Relaxed structures: Ia-3 Sc2O3(110) on Pmmn CrSBr(001)

1 cell of Sc2O3(110) on 4 of CrSBr(001), with [1-11] along [210]; the film is strained by +1.3% and −3.5% in the plane and +1.2% along its normal. The learned potential PET-MAD placed the film on the substrate, for up to three pairs of terminations. DFT then relaxed up to 6 Å on each side of the interface, with the rest of the substrate held and the rest of the film rigid, and the same atoms of each slab alone.

The interface (24 Br, 24 Cr, 72 O, 24 S and 48 Sc atoms), relaxed in r2SCAN+rVV10:
192
Lattice="7.0506 4.7459 0 -7.0506 4.7459 0 0 0 57.6" pbc="T T F"
Br -3.525 2.373 7.051
Br 0 2.373 7.051
Br 3.525 2.373 7.051
Br 0 7.119 7.051
Cr -1.763 2.373 8.829
Cr 1.763 2.373 8.829
Cr -1.763 7.119 8.829
Cr 1.763 7.119 8.829
S -5.288 4.746 9.233
S -1.763 4.746 9.233
S 1.763 4.746 9.233
S 5.288 4.746 9.233
S -3.525 2.373 10.441
S 0 2.373 10.441
S 3.525 2.373 10.441
S 0 7.119 10.441
Cr 0 0 10.845
Cr -3.525 4.746 10.845
Cr 0 4.746 10.845
Cr 3.525 4.746 10.845
Br -5.288 4.746 12.623
Br -1.763 4.746 12.623
Br 1.763 4.746 12.623
Br 5.288 4.746 12.623
Br -3.525 2.373 15.025
Br 0 2.373 15.025
Br 3.525 2.373 15.025
Br 0 7.119 15.025
Cr -1.763 2.373 16.802
Cr 1.763 2.373 16.802
Cr -1.763 7.119 16.802
Cr 1.763 7.119 16.802
S -5.288 4.746 17.207
S -1.763 4.746 17.207
S 1.763 4.746 17.207
S 5.288 4.746 17.207
S -3.525 2.373 18.415
S 0 2.373 18.415
S 3.525 2.373 18.415
S 0 7.119 18.415
Cr 0 0 18.819
Cr -3.525 4.746 18.819
Cr 0 4.746 18.819
Cr 3.525 4.746 18.819
Br -5.288 4.746 20.597
Br -1.763 4.746 20.597
Br 1.763 4.746 20.597
Br 5.288 4.746 20.597
Br -3.525 2.373 22.999
Br 0 2.373 22.999
Br 3.525 2.373 22.999
Br 0 7.119 22.999
Cr -1.764 2.369 24.779
Cr 1.761 2.373 24.777
Cr -1.761 7.116 24.779
Cr 1.763 7.115 24.779
S -5.287 4.745 25.172
S -1.755 4.742 25.185
S 1.758 4.744 25.195
S 5.281 4.742 25.187
S -0.003 2.37 26.393
S 3.526 2.373 26.39
S 0.002 7.115 26.399
S 3.523 7.116 26.399
Cr -7.041 4.743 26.789
Cr -3.53 4.749 26.789
Cr -0.006 4.733 26.808
Cr 3.52 4.739 26.801
Br -5.28 4.789 28.552
Br -1.775 4.793 28.597
Br 1.756 4.754 28.617
Br 5.287 4.798 28.588
O 3.511 6.402 30.838
O -0.237 2.402 30.886
Sc -1.441 7.762 30.93
O -3.353 7.007 31.033
O 0.231 8.976 31.009
Sc 1.723 2.786 31.104
O -0.057 6.389 31.106
Sc 1.761 7.552 31.112
O -3.874 4.206 31.234
Sc -2.113 3.107 31.284
Sc -0.272 0.815 32.418
O 1.818 4.287 32.358
O 5.115 4.141 32.512
Sc -3.52 5.553 32.642
O -1.651 4.685 32.667
Sc 3.497 5.516 32.67
O 1.604 1.676 32.777
O -1.932 2.039 33.022
Sc 0.202 5.513 32.953
O 1.876 6.87 33.006
Sc 2 3.178 34.25
O -3.8 4.181 34.338
O 0.034 9.448 34.32
O -3.243 6.799 34.389
Sc -1.818 3.535 34.476
Sc -1.796 8.263 34.492
O 0.207 4.16 34.61
O 3.408 4.674 34.613
O -0.356 6.793 34.553
Sc 1.474 7.938 34.722
O -1.711 2.05 35.901
O 1.594 2.184 35.981
Sc -3.806 5.555 35.974
O 1.863 6.421 36.149
Sc -0.038 0.808 36.218
Sc -0.036 5.553 36.218
O -1.938 4.688 36.289
O 5.381 4.178 36.453
O -5.415 4.311 36.534
Sc 3.733 5.555 36.462
Sc -1.548 3.18 37.727
O -3.501 6.424 37.84
O -0.27 6.935 37.84
O 0.275 4.313 37.887
Sc 1.726 2.837 37.979
Sc 1.725 7.583 37.979
O -0.103 1.675 38.118
O 3.179 4.309 38.072
O 3.721 6.936 38.116
Sc -2.051 7.929 38.229
O -5.234 4.315 39.423
O -1.932 4.174 39.505
Sc -0.281 5.555 39.496
O 5.392 4.689 39.67
Sc -3.561 5.555 39.739
Sc 3.489 5.557 39.74
O 1.583 6.421 39.811
Sc 0.209 0.808 39.984
O 1.859 2.19 39.975
O -1.89 6.795 40.056
Sc 1.976 7.929 41.25
O 3.256 4.174 41.362
O 0.031 4.688 41.361
O 3.798 6.8 41.409
Sc -1.8 3.525 41.502
Sc -1.799 8.272 41.5
O -0.348 2.049 41.594
O -3.624 4.686 41.64
O 0.195 8.92 41.639
Sc 1.474 3.182 41.752
O -1.711 6.796 42.945
Sc 3.244 5.555 43.019
O 1.594 6.93 43.026
O 1.863 1.675 43.194
Sc -0.036 0.807 43.263
O 5.112 4.688 43.333
Sc -0.038 5.553 43.262
O -1.669 4.178 43.497
Sc -3.318 5.555 43.506
O 1.636 4.311 43.578
Sc -1.548 7.926 44.772
O -0.27 2.189 44.884
O 3.549 6.424 44.884
O 0.275 9.059 44.931
Sc 1.726 2.837 45.024
Sc 1.726 7.583 45.023
O -3.871 4.309 45.116
O -0.103 6.421 45.163
O -3.329 6.936 45.161
Sc -2.051 3.183 45.274
Sc -0.289 0.803 46.527
O 5.125 4.172 46.536
O 1.805 4.307 46.453
O -1.663 4.689 46.71
Sc 3.492 5.552 46.742
O 1.579 1.663 46.831
Sc -3.558 5.551 46.753
Sc 0.226 5.543 46.972
O 1.869 6.921 47.023
O -1.9 2.058 47.101
Sc 1.983 3.126 48.285
O -3.809 4.16 48.416
O -3.258 6.795 48.384
O 0.037 9.388 48.372
Sc -1.835 3.531 48.595
O 0.175 4.143 48.648
O 3.441 4.671 48.614
O -0.304 6.768 48.638
Sc -1.794 8.232 48.552
Sc 1.519 7.854 48.928
O -1.733 2.076 49.996
O 1.583 2.15 49.997
Sc -3.881 5.507 49.971
Sc -0.032 5.465 50.1
Sc 0.007 0.784 50.15
O -1.943 4.979 50.313
Sc 3.848 5.572 50.31
O 1.866 6.229 50.302
O 5.342 4.218 50.473
O -5.446 4.342 50.549

The strained slab of Ia-3 Sc2O3(110) alone (72 O and 48 Sc atoms), relaxed in r2SCAN+rVV10:
120
Lattice="7.0506 4.7459 0 -7.0506 4.7459 0 0 0 33.6" pbc="T T F"
O 3.489 6.402 6.942
O -0.246 2.438 6.992
O 0.202 8.997 7.028
O -3.359 7.037 7.121
Sc -1.435 7.769 7.052
Sc 1.715 2.787 7.233
O -0.063 6.398 7.22
Sc 1.757 7.578 7.212
O -3.876 4.224 7.309
Sc -2.13 3.104 7.396
Sc -0.279 0.811 8.492
O 1.813 4.291 8.473
O 5.125 4.147 8.621
Sc -3.519 5.554 8.734
O -1.657 4.688 8.772
Sc 3.487 5.522 8.768
O 1.598 1.671 8.876
O -1.937 2.038 9.12
Sc 0.198 5.519 9.059
O 1.871 6.885 9.104
Sc 2.001 3.183 10.357
O -3.801 4.186 10.434
O 0.035 9.454 10.411
O -3.245 6.803 10.484
Sc -1.819 3.538 10.579
Sc -1.797 8.268 10.597
O 0.203 4.163 10.714
O 3.406 4.678 10.715
O -0.358 6.798 10.655
Sc 1.473 7.945 10.824
O -1.712 2.055 12.001
O 1.594 2.189 12.082
Sc -3.807 5.56 12.075
O 1.863 6.426 12.25
Sc -0.038 0.813 12.318
Sc -0.037 5.558 12.319
O -1.939 4.693 12.389
O 5.381 4.183 12.553
O -5.415 4.316 12.634
Sc 3.732 5.56 12.562
Sc -1.548 3.185 13.828
O -3.502 6.429 13.941
O -0.27 6.94 13.94
O 0.275 4.318 13.987
Sc 1.725 2.842 14.08
Sc 1.725 7.588 14.08
O -0.104 1.68 14.219
O 3.178 4.314 14.173
O 3.72 6.941 14.217
Sc -2.052 7.934 14.33
O -5.235 4.32 15.524
O -1.932 4.179 15.605
Sc -0.282 5.56 15.596
O 5.391 4.694 15.771
Sc -3.562 5.56 15.84
Sc 3.488 5.562 15.841
O 1.583 6.426 15.912
Sc 0.209 0.813 16.085
O 1.858 2.195 16.075
O -1.89 6.801 16.156
Sc 1.976 7.934 17.351
O 3.255 4.179 17.463
O 0.03 4.693 17.462
O 3.797 6.805 17.51
Sc -1.801 3.53 17.602
Sc -1.8 8.277 17.601
O -0.349 2.054 17.694
O -3.625 4.691 17.74
O 0.194 8.925 17.74
Sc 1.474 3.186 17.852
O -1.712 6.801 19.046
Sc 3.244 5.56 19.119
O 1.594 6.935 19.126
O 1.863 1.68 19.294
Sc -0.037 0.812 19.363
O 5.111 4.693 19.433
Sc -0.038 5.559 19.363
O -1.67 4.183 19.597
Sc -3.319 5.56 19.607
O 1.635 4.316 19.679
Sc -1.548 7.931 20.872
O -0.27 2.194 20.985
O 3.549 6.429 20.985
O 0.275 9.064 21.032
Sc 1.725 2.842 21.124
Sc 1.725 7.588 21.124
O -3.872 4.314 21.217
O -0.104 6.426 21.263
O -3.33 6.941 21.261
Sc -2.052 3.188 21.374
Sc -0.29 0.808 22.627
O 5.125 4.177 22.636
O 1.805 4.312 22.553
O -1.663 4.694 22.811
Sc 3.491 5.557 22.842
O 1.578 1.668 22.931
Sc -3.559 5.556 22.853
Sc 0.226 5.548 23.073
O 1.868 6.926 23.123
O -1.901 2.063 23.202
Sc 1.982 3.131 24.385
O -3.81 4.165 24.516
O -3.259 6.8 24.484
O 0.036 9.393 24.473
Sc -1.836 3.537 24.696
O 0.174 4.148 24.748
O 3.44 4.676 24.715
O -0.304 6.773 24.738
Sc -1.795 8.238 24.652
Sc 1.518 7.859 25.028
O -1.734 2.081 26.097
O 1.582 2.155 26.097
Sc -3.881 5.512 26.072
Sc -0.033 5.47 26.2
Sc 0.006 0.789 26.251
O -1.944 4.984 26.414
Sc 3.847 5.577 26.41
O 1.865 6.234 26.402
O 5.341 4.223 26.574
O -5.447 4.347 26.65

The interface (24 Br, 24 Cr, 72 O, 24 S and 48 Sc atoms), relaxed in r2SCAN+rVV10:
192
Lattice="7.0506 4.7459 0 -7.0506 4.7459 0 0 0 57.6" pbc="T T F"
Br -3.525 2.373 7.104
Br 0 2.373 7.104
Br 3.525 2.373 7.104
Br 0 7.119 7.104
Cr -1.763 2.373 8.882
Cr 1.763 2.373 8.882
Cr -1.763 7.119 8.882
Cr 1.763 7.119 8.882
S -5.288 4.746 9.286
S -1.763 4.746 9.286
S 1.763 4.746 9.286
S 5.288 4.746 9.286
S -3.525 2.373 10.494
S 0 2.373 10.494
S 3.525 2.373 10.494
S 0 7.119 10.494
Cr 0 0 10.898
Cr -3.525 4.746 10.898
Cr 0 4.746 10.898
Cr 3.525 4.746 10.898
Br -5.288 4.746 12.676
Br -1.763 4.746 12.676
Br 1.763 4.746 12.676
Br 5.288 4.746 12.676
Br -3.525 2.373 15.078
Br 0 2.373 15.078
Br 3.525 2.373 15.078
Br 0 7.119 15.078
Cr -1.763 2.373 16.855
Cr 1.763 2.373 16.855
Cr -1.763 7.119 16.855
Cr 1.763 7.119 16.855
S -5.288 4.746 17.26
S -1.763 4.746 17.26
S 1.763 4.746 17.26
S 5.288 4.746 17.26
S -3.525 2.373 18.468
S 0 2.373 18.468
S 3.525 2.373 18.468
S 0 7.119 18.468
Cr 0 0 18.872
Cr -3.525 4.746 18.872
Cr 0 4.746 18.872
Cr 3.525 4.746 18.872
Br -5.288 4.746 20.649
Br -1.763 4.746 20.649
Br 1.763 4.746 20.649
Br 5.288 4.746 20.649
Br -3.525 2.373 23.052
Br 0 2.373 23.052
Br 3.525 2.373 23.052
Br 0 7.119 23.052
Cr -1.765 2.376 24.832
Cr 1.763 2.374 24.83
Cr -1.76 7.121 24.831
Cr 1.762 7.122 24.833
S -5.286 4.748 25.243
S -1.762 4.748 25.243
S 1.756 4.748 25.234
S 5.291 4.748 25.234
S -0.003 2.377 26.445
S 3.527 2.374 26.442
S 0.002 7.122 26.453
S 3.523 7.119 26.452
Cr 3.524 4.74 26.839
Cr 0.002 0.013 26.854
Cr -3.525 4.751 26.859
Cr -0.001 4.752 26.852
Br -5.281 4.748 28.632
Br 1.766 4.692 28.642
Br 5.27 4.691 28.622
Br -1.754 4.716 28.658
O 0.116 7.741 30.776
O -3.645 3.119 30.858
Sc -2.135 1.779 31.002
O -3.39 7.114 31.031
O -0.156 1.102 31.103
Sc 1.75 1.861 31.225
Sc 1.714 6.545 31.177
O 0.144 5.202 31.381
O 3.465 5.283 31.398
Sc -1.459 6.57 31.363
Sc 0.203 8.965 32.432
O -1.737 2.669 32.721
O 1.536 3.182 32.687
O -5.022 5.311 32.698
Sc -3.542 3.841 32.794
Sc 3.545 3.795 32.757
O -1.522 7.912 32.928
O -2.083 5.286 32.954
O 1.68 7.438 32.97
Sc -0.274 4.199 33.064
O -0.156 0.41 34.323
O 3.613 5.273 34.25
Sc 1.489 1.787 34.36
O 0.134 5.67 34.516
Sc -1.779 1.78 34.594
O 3.375 2.644 34.634
Sc -1.776 6.53 34.586
O -3.406 3.159 34.812
Sc 2.003 6.529 34.815
O -0.093 3.024 34.891
Sc 3.763 4.154 36.072
O -2.008 5.145 36.184
O -5.232 5.659 36.183
O -1.466 7.771 36.231
Sc -0.012 4.497 36.322
Sc -0.013 9.242 36.323
O 1.439 7.766 36.415
O 1.982 5.145 36.461
O 5.213 5.657 36.461
Sc -3.789 4.153 36.573
O 0.076 3.021 37.767
O 3.381 3.155 37.847
Sc -2.019 6.526 37.84
O -3.4 2.646 38.015
Sc 1.75 1.779 38.084
Sc 1.751 6.524 38.084
O -0.151 5.659 38.154
O 0.118 0.403 38.318
Sc -1.531 1.78 38.328
O -3.628 5.282 38.4
Sc 0.24 4.151 39.593
O -1.714 7.395 39.706
O 1.518 7.906 39.706
Sc -3.538 3.808 39.845
Sc 3.513 3.808 39.845
O 2.063 5.284 39.753
O 4.966 5.28 39.938
O 1.684 2.646 39.984
O -1.542 3.161 39.982
Sc -0.264 8.9 40.095
O -3.447 5.286 41.289
O -0.144 5.145 41.371
Sc 1.506 6.526 41.362
O 0.129 0.915 41.536
Sc -1.774 1.782 41.606
Sc -1.774 6.526 41.605
O -3.68 2.647 41.677
O 3.646 3.161 41.84
Sc 1.996 1.779 41.851
O -0.102 7.766 41.921
Sc -3.287 4.154 43.116
O 5.043 5.145 43.228
O 1.818 5.659 43.227
O -1.466 3.025 43.275
Sc -0.013 4.496 43.367
Sc -0.012 9.243 43.366
O 1.439 3.02 43.46
O -5.068 5.146 43.505
O -1.837 5.657 43.506
Sc 3.262 4.153 43.617
O 0.076 7.767 44.811
Sc -2.019 1.78 44.885
O -3.669 3.155 44.892
Sc 1.751 1.778 45.129
O 3.65 2.646 45.06
Sc 1.75 6.525 45.128
O -0.151 0.913 45.199
O 0.118 5.149 45.363
O 3.423 5.282 45.444
Sc -1.531 6.526 45.372
Sc 0.239 8.884 46.618
O -1.696 2.665 46.732
O 1.509 3.175 46.732
Sc -3.542 3.816 46.842
O -4.982 5.285 46.788
Sc 3.531 3.801 46.864
O -2.092 5.281 46.959
O 1.681 7.378 47.034
O -1.539 7.9 47.006
Sc -0.288 4.155 47.083
O -0.156 0.455 48.34
O 3.644 5.306 48.321
Sc 1.518 1.816 48.384
O 0.112 5.672 48.57
Sc -1.776 1.823 48.677
O 3.37 2.653 48.672
Sc -1.817 6.536 48.71
O -3.412 3.2 48.824
O -0.096 3.048 48.971
Sc 1.989 6.53 48.955
Sc 3.844 4.242 50.047
O -1.467 7.858 50.144
Sc -0.003 4.551 50.216
O -5.274 5.693 50.225
Sc -0.043 9.245 50.222
O -1.976 5.054 50.333
Sc -3.901 4.322 50.39
O 1.508 7.837 50.416
O 1.956 4.909 50.453
O 5.272 5.683 50.497

The strained slab of Ia-3 Sc2O3(110) alone (72 O and 48 Sc atoms), relaxed in r2SCAN+rVV10:
120
Lattice="7.0506 4.7459 0 -7.0506 4.7459 0 0 0 33.6" pbc="T T F"
O 0.122 7.732 6.939
O -3.626 3.109 7.01
O -0.151 1.1 7.205
Sc -2.131 1.761 7.178
O -3.391 7.083 7.185
Sc 1.714 6.543 7.333
Sc 1.749 1.855 7.398
O 0.142 5.184 7.508
O 3.459 5.258 7.515
Sc -1.451 6.567 7.523
Sc 0.202 8.962 8.566
O 1.539 3.179 8.846
O -1.733 2.657 8.879
Sc -3.539 3.838 8.94
Sc 3.547 3.794 8.905
O -5.029 5.304 8.861
O -2.077 5.28 9.111
O 1.686 7.43 9.118
O -1.522 7.912 9.079
Sc -0.271 4.199 9.209
O 3.615 5.27 10.396
O -0.158 0.408 10.474
Sc 1.487 1.784 10.518
O 0.137 5.669 10.664
Sc -1.775 6.526 10.74
Sc -1.776 1.778 10.753
O 3.378 2.64 10.786
O -0.093 3.024 11.042
O -3.406 3.157 10.963
Sc 2.005 6.526 10.966
Sc 3.765 4.149 12.224
O -2.006 5.14 12.336
O -5.231 5.655 12.335
O -1.464 7.767 12.383
Sc -0.01 4.493 12.474
Sc -0.011 9.237 12.475
O 1.984 5.141 12.613
O 5.215 5.652 12.614
O 1.441 7.762 12.567
Sc -3.787 4.148 12.725
O 0.078 3.017 13.919
O 3.383 3.151 14
Sc -2.017 6.521 13.993
Sc 1.751 1.774 14.236
O -3.398 2.642 14.168
Sc 1.753 6.52 14.237
O -0.15 5.654 14.307
O 0.119 0.399 14.471
Sc -1.529 1.776 14.48
O -3.626 5.278 14.552
Sc 0.241 4.147 15.745
O 2.064 5.28 15.905
O -1.712 7.39 15.858
O 1.519 7.902 15.858
Sc -3.536 3.804 15.998
Sc 3.515 3.804 15.997
O 1.686 2.642 16.137
O -1.54 3.157 16.135
O 4.968 5.275 16.09
Sc -0.262 8.895 16.248
O -3.445 5.281 17.442
O -0.143 5.141 17.523
Sc 1.508 6.521 17.514
O 0.13 0.91 17.689
Sc -1.772 1.778 17.759
O -3.678 2.642 17.829
Sc -1.772 6.521 17.758
Sc 1.998 1.775 18.003
O 3.648 3.157 17.993
O -0.101 7.762 18.074
Sc -3.285 4.149 19.268
O -1.464 3.021 19.427
O 5.045 5.14 19.381
O 1.82 5.655 19.38
Sc -0.011 4.491 19.52
Sc -0.01 9.239 19.519
O 1.441 3.016 19.612
O -5.066 5.141 19.658
O -1.836 5.652 19.658
Sc 3.263 4.148 19.77
Sc -2.017 1.775 21.037
O -3.667 3.151 21.044
O 0.078 7.763 20.963
O 3.652 2.642 21.212
Sc 1.753 1.774 21.281
Sc 1.751 6.52 21.28
O -0.15 0.908 21.351
O 0.119 5.145 21.515
Sc -1.529 6.522 21.524
O 3.425 5.278 21.597
Sc 0.241 8.88 22.77
O -1.694 2.66 22.884
O 1.511 3.171 22.885
O -4.98 5.281 22.94
Sc -3.54 3.812 22.995
Sc 3.532 3.797 23.016
O -2.09 5.277 23.112
Sc -0.286 4.151 23.235
O 1.683 7.374 23.186
O -1.537 7.896 23.159
O -0.154 0.451 24.492
Sc 1.519 1.812 24.536
O 3.646 5.302 24.474
O 0.114 5.667 24.723
Sc -1.774 1.819 24.83
O 3.372 2.649 24.824
Sc -1.815 6.531 24.862
O -3.41 3.195 24.976
O -0.094 3.043 25.123
Sc 1.991 6.526 25.107
Sc 3.845 4.237 26.2
O -1.466 7.854 26.297
Sc -0.001 4.546 26.368
O -5.272 5.688 26.377
Sc -0.041 9.241 26.374
Sc -3.899 4.318 26.543
O -1.974 5.05 26.485
O 1.958 4.904 26.605
O 5.274 5.679 26.649
O 1.51 7.832 26.568
